Relaxed structures: Si0.5Ge0.5/Si on Si0.875Ge0.125(001)

Each layer is strained to the substrate's lattice, and an alloy is one quasirandom cell.

A superlattice of the two layers (Ge22Si74), relaxed in r2SCAN:
96
Lattice="7.7202 0 0 0 7.7202 0 0 0 32.9984" pbc="T T T"
Ge 0 0 0.723
Ge 3.86 0 0.701
Si 0 3.86 0.706
Si 3.86 3.86 0.688
Si 5.783 3.839 2.048
Si 1.937 3.882 2.048
Si 5.782 0.022 2.111
Si 1.939 7.698 2.111
Si 5.763 1.948 3.448
Si 1.957 5.772 3.448
Ge 1.957 1.947 3.457
Ge 5.764 5.773 3.457
Si 3.889 1.96 4.853
Ge 7.688 1.961 4.86
Ge 0.032 5.759 4.86
Si 3.831 5.76 4.853
Ge 3.86 0 6.222
Si 3.86 3.86 6.225
Ge 0 0 6.284
Si 0 3.86 6.281
Ge 1.948 0.032 7.71
Ge 1.945 3.829 7.651
Ge 5.775 3.891 7.651
Ge 5.772 7.689 7.71
Si 1.961 1.949 9.109
Ge 5.761 1.947 9.109
Ge 1.959 5.773 9.109
Si 5.76 5.771 9.109
Ge 0.032 1.962 10.507
Si 3.833 1.962 10.504
Si 3.888 5.758 10.504
Ge 7.689 5.758 10.507
Ge 0 0 11.938
Ge 3.86 0 11.877
Si 0 3.86 11.94
Si 3.86 3.86 11.885
Si 5.771 0.03 13.303
Si 5.774 3.831 13.263
Si 1.946 3.889 13.263
Si 1.949 7.691 13.303
Ge 1.964 1.938 14.651
Si 5.757 1.939 14.661
Si 1.964 5.781 14.661
Ge 5.756 5.783 14.651
Si 3.882 1.937 16.067
Ge 7.696 1.936 16.056
Ge 0.024 5.785 16.056
Si 3.839 5.783 16.067
Si 0 0 17.448
Si 3.86 0 17.414
Si 3.86 3.86 17.423
Si 0 3.86 17.458
Si 1.937 0.005 18.78
Si 1.938 3.855 18.79
Si 5.783 3.866 18.79
Si 5.783 7.715 18.78
Si 1.933 1.928 20.145
Si 5.787 1.928 20.136
Si 1.933 5.793 20.136
Si 5.787 5.793 20.145
Si 3.862 1.93 21.498
Si 7.719 1.93 21.492
Si 0.002 5.79 21.492
Si 3.858 5.79 21.498
Si 0 0 22.848
Si 0 3.86 22.848
Si 3.86 0 22.851
Si 3.86 3.86 22.851
Si 1.929 0 24.203
Si 5.791 0 24.203
Si 1.929 3.86 24.204
Si 5.791 3.86 24.204
Si 1.93 1.93 25.558
Si 5.79 1.93 25.558
Si 1.93 5.791 25.558
Si 5.79 5.791 25.558
Si 0 1.928 26.912
Si 3.86 1.928 26.913
Si 0 5.792 26.912
Si 3.86 5.792 26.913
Si 0 0 28.269
Si 3.86 0 28.272
Si 0 3.86 28.262
Si 3.86 3.86 28.265
Si 5.792 0.002 29.627
Si 1.928 3.862 29.616
Si 5.792 3.858 29.616
Si 1.928 7.719 29.627
Si 1.926 1.936 30.972
Si 5.794 1.936 30.981
Si 1.926 5.784 30.981
Si 5.794 5.784 30.972
Si 0.005 1.951 32.332
Si 3.855 1.952 32.318
Si 3.865 5.768 32.318
Si 7.715 5.769 32.332
